Relaxed surfaces of La2AgSi3 (Fmmm)

Miller indices refer to the conventional cell with roughly a = 8.4 Å, b = 8.8 Å, c = 14.5 Å. A slab's termination, or an adsorbate's site, needn't be the most stable one. Unless it was free, the lattice is the bulk crystal's, which may come from another functional.

A (111) slab with NH added as an adsorbate (Ag4HLa8NSi12), relaxed in RPBE with the first 14 atoms held:
26
Lattice="6.16 0 0 -2.9346 7.9509 0 0 0 25.1414" pbc="T T F"
Si -0.343 2.058 6.809
Si -1.817 6.177 6.754
La 3.041 3.378 7.075
La 1.589 7.327 7.097
Si 1.373 0.504 7.385
Ag -0.093 4.487 7.483
Ag 2.904 1.047 9.372
Si 1.473 5.032 9.442
La -0.126 2.219 9.967
La -1.637 6.134 10.001
Si 1.535 7.261 10.348
Si 2.951 3.374 10.362
Si 4.334 3.879 12.294
Si 2.918 7.766 12.279
La 1.358 5.009 12.648
La 2.768 0.968 12.682
Si -1.786 6.101 13.205
Ag -0.267 2.145 13.295
Ag -0.225 6.665 15.129
Si 1.228 2.575 15.305
La 4.189 3.843 15.593
La 2.839 7.657 15.661
Si 2.982 1.094 15.882
Si 1.302 4.877 15.887
N 2.711 5.431 16.86
H 2.64 5.346 17.881

A (111) slab with NH added as an adsorbate (Ag4HLa8NSi12), relaxed in RPBE with the first 14 atoms held:
26
Lattice="6.16 0 0 -2.9346 7.9509 0 0 0 25.1414" pbc="T T F"
Si -0.343 2.058 6.809
Si -1.817 6.177 6.754
La 3.041 3.378 7.075
La 1.589 7.327 7.097
Si 1.373 0.504 7.385
Ag -0.093 4.487 7.483
Ag 2.904 1.047 9.372
Si 1.473 5.032 9.442
La -0.126 2.219 9.967
La -1.637 6.134 10.001
Si 1.535 7.261 10.348
Si 2.951 3.374 10.362
Si 4.334 3.879 12.294
Si 2.918 7.766 12.279
La 2.744 0.964 12.685
La 1.33 4.998 12.677
Si -1.755 6.102 13.191
Ag -0.231 2.164 13.272
Ag -0.156 6.623 15.171
Si 1.34 2.752 15.352
Si 3.059 1.121 15.693
La 4.43 3.729 15.697
La 2.912 7.92 15.663
Si 1.737 5.09 15.817
N 0.092 2.264 16.579
H 0.47 2.384 17.527

A (111) slab with NH2 added as an adsorbate (Ag4H2La8NSi12), relaxed in RPBE with the first 14 atoms held:
27
Lattice="6.16 0 0 -2.9346 7.9509 0 0 0 25.1414" pbc="T T F"
Si -0.343 2.058 6.809
Si -1.817 6.177 6.754
La 3.041 3.378 7.075
La 1.589 7.327 7.097
Si 1.373 0.504 7.385
Ag -0.093 4.487 7.483
Ag 2.904 1.047 9.372
Si 1.473 5.032 9.442
La -0.126 2.219 9.967
La -1.637 6.134 10.001
Si 1.535 7.261 10.348
Si 2.951 3.374 10.362
Si 4.334 3.879 12.294
Si 2.918 7.766 12.279
La 2.766 1.013 12.682
La 1.334 4.98 12.66
Si -1.82 6.087 13.245
Ag -0.286 2.141 13.259
Si 1.368 2.664 15.125
Ag -0.128 6.684 15.056
La 2.851 7.77 15.537
La 4.372 3.831 15.659
Si 3.032 1.117 15.863
Si 1.39 4.878 16.133
N 0.101 4.522 17.485
H 0.407 3.769 18.109
H -0.054 5.354 18.064

A (111) slab with NH2 added as an adsorbate (Ag4H2La8NSi12), relaxed in RPBE with the first 14 atoms held:
27
Lattice="6.16 0 0 -2.9346 7.9509 0 0 0 25.1414" pbc="T T F"
Si -0.343 2.058 6.809
Si -1.817 6.177 6.754
La 3.041 3.378 7.075
La 1.589 7.327 7.097
Si 1.373 0.504 7.385
Ag -0.093 4.487 7.483
Ag 2.904 1.047 9.372
Si 1.473 5.032 9.442
La -0.126 2.219 9.967
La -1.637 6.134 10.001
Si 1.535 7.261 10.348
Si 2.951 3.374 10.362
Si 4.334 3.879 12.294
Si 2.918 7.766 12.279
La 1.335 4.976 12.628
La 2.727 0.996 12.652
Si -1.814 6.101 13.214
Ag -0.369 2.097 13.377
Ag -0.108 6.747 15.019
Si 1.346 2.656 15.144
Si 3.12 1.191 15.773
La 4.276 4.016 15.779
Si 1.381 4.896 15.815
La 2.948 7.618 15.811
N -2.069 6.028 17.406
H -1.2 6.319 17.864
H 3.44 5.759 18.154
